Relaxed surfaces of Fe2AsS3 (Pm)

Miller indices refer to the conventional cell with roughly a = 4.7 Å, b = 3.3 Å, c = 5.6 Å, beta = 92.4°. A slab's termination, or an adsorbate's site, needn't be the most stable one. Unless it was free, the lattice is the bulk crystal's, which may come from another functional.

A (110) slab (6 As, 12 Fe and 18 S atoms), relaxed in RPBE with the first 12 atoms held:
36
Lattice="5.7737 0 0 -0.3736 11.2083 0 0 0 20.742" pbc="T T F"
S 2.087 0.697 9.799
S 4.992 2.03 9.844
S 1.9 6.301 9.799
S 4.805 7.634 9.844
Fe 2.867 2.72 10.403
Fe -0.186 5.601 10.353
Fe 2.68 8.324 10.403
Fe -0.373 11.205 10.353
As 0.662 3.5 10.909
S 3.553 4.82 10.943
As 0.476 9.104 10.909
S 3.366 10.424 10.943
S 0.823 2.082 7.114
S 0.636 7.686 7.114
S 3.719 0.787 7.174
S 3.532 6.391 7.174
Fe 1.699 0.119 7.828
Fe 1.512 5.723 7.828
Fe 4.542 2.696 7.873
Fe 4.355 8.3 7.873
As 2.339 3.525 8.109
S 5.21 4.846 8.108
As 2.152 9.129 8.109
S 5.023 10.45 8.108
S 0.316 0.652 12.614
S 0.13 6.257 12.614
S 3.209 1.978 12.682
S 3.022 7.582 12.682
Fe 1.113 2.711 12.947
Fe 3.757 5.471 12.915
Fe 0.926 8.315 12.947
Fe 3.57 11.075 12.915
S 1.832 4.704 13.554
S 1.646 10.308 13.554
As 4.764 3.441 13.652
As 4.577 9.046 13.652

A (110) slab (6 As, 12 Fe and 18 S atoms), relaxed in RPBE with the first 20 atoms held:
36
Lattice="5.7737 0 0 -0.3736 11.2083 0 0 0 20.742" pbc="T T F"
As 4.764 3.441 5.84
As 4.577 9.046 5.84
S 1.832 4.704 5.938
S 1.646 10.308 5.938
Fe 1.113 2.711 6.545
Fe 0.926 8.315 6.545
Fe 3.757 5.471 6.577
Fe 3.57 11.075 6.577
S 3.209 1.978 6.81
S 3.022 7.582 6.81
S 0.316 0.652 6.878
S 0.13 6.257 6.878
S 3.553 4.82 8.549
S 3.366 10.424 8.549
As 0.662 3.5 8.583
As 0.476 9.104 8.583
Fe 2.867 2.72 9.089
Fe -0.186 5.601 9.139
Fe 2.68 8.324 9.089
Fe -0.373 11.205 9.139
S 4.916 2.009 9.536
S 4.729 7.613 9.536
S 2.043 0.753 9.557
S 1.856 6.357 9.557
As 2.271 3.544 11.342
S 5.147 4.852 11.323
As 2.084 9.148 11.342
S 4.96 10.456 11.323
Fe 1.617 0.139 11.535
Fe 4.461 2.696 11.512
Fe 1.43 5.743 11.535
Fe 4.274 8.301 11.512
S 3.639 0.794 12.228
S 3.453 6.399 12.228
S 0.736 2.09 12.284
S 0.549 7.694 12.284

A (110) slab with H added as an adsorbate (6 As, 12 Fe, 1 H and 18 S atoms, net moment 0.1 μB), relaxed in RPBE with the first 20 atoms held:
37
Lattice="5.7737 0 0 -0.3736 11.2083 0 0 0 20.742" pbc="T T F"
S 3.719 0.787 5.924
S 0.823 2.082 5.864
S 3.532 6.391 5.924
S 0.636 7.686 5.864
Fe 1.699 0.119 6.578
Fe 4.542 2.696 6.623
Fe 1.512 5.723 6.578
Fe 4.355 8.3 6.623
As 2.339 3.525 6.859
S 5.21 4.846 6.858
As 2.152 9.129 6.859
S 5.023 10.45 6.858
S 2.087 0.697 8.549
S 1.9 6.301 8.549
S 4.992 2.03 8.594
S 4.805 7.634 8.594
Fe -0.186 5.601 9.103
Fe -0.373 11.205 9.103
Fe 2.867 2.72 9.153
Fe 2.68 8.324 9.153
As 0.716 3.53 9.554
As 0.515 9.131 9.589
S 3.603 4.769 9.667
S 3.438 10.349 9.683
S 0.315 0.618 11.349
S 0.101 6.26 11.339
S 3.18 1.915 11.388
S 3.009 7.563 11.401
Fe 1.13 2.702 11.631
Fe 0.917 8.306 11.646
Fe 3.733 5.468 11.656
Fe 3.562 11.033 11.652
As 4.733 3.425 12.276
S 1.821 4.687 12.291
S 1.636 10.281 12.295
As 4.576 9.017 12.389
H 4.545 3.032 13.758

A (110) slab (6 As, 12 Fe and 18 S atoms), relaxed in RPBE with the first 20 atoms held:
36
Lattice="5.7737 0 0 -0.3736 11.2083 0 0 0 20.742" pbc="T T F"
S 3.719 0.787 5.924
S 0.823 2.082 5.864
S 3.532 6.391 5.924
S 0.636 7.686 5.864
Fe 1.699 0.119 6.578
Fe 4.542 2.696 6.623
Fe 1.512 5.723 6.578
Fe 4.355 8.3 6.623
As 2.339 3.525 6.859
S 5.21 4.846 6.858
As 2.152 9.129 6.859
S 5.023 10.45 6.858
S 2.087 0.697 8.549
S 1.9 6.301 8.549
S 4.992 2.03 8.594
S 4.805 7.634 8.594
Fe -0.186 5.601 9.103
Fe -0.373 11.205 9.103
Fe 2.867 2.72 9.153
Fe 2.68 8.324 9.153
As 0.705 3.523 9.58
S 3.602 4.743 9.617
As 0.519 9.127 9.58
S 3.415 10.347 9.617
S 0.41 0.672 11.335
S 0.224 6.276 11.335
S 3.296 1.984 11.397
S 3.109 7.588 11.397
Fe 1.21 2.727 11.621
Fe 3.883 5.47 11.565
Fe 1.024 8.331 11.62
Fe 3.695 11.074 11.564
S 1.934 4.714 12.235
S 1.748 10.317 12.235
As 4.863 3.448 12.361
As 4.677 9.053 12.36
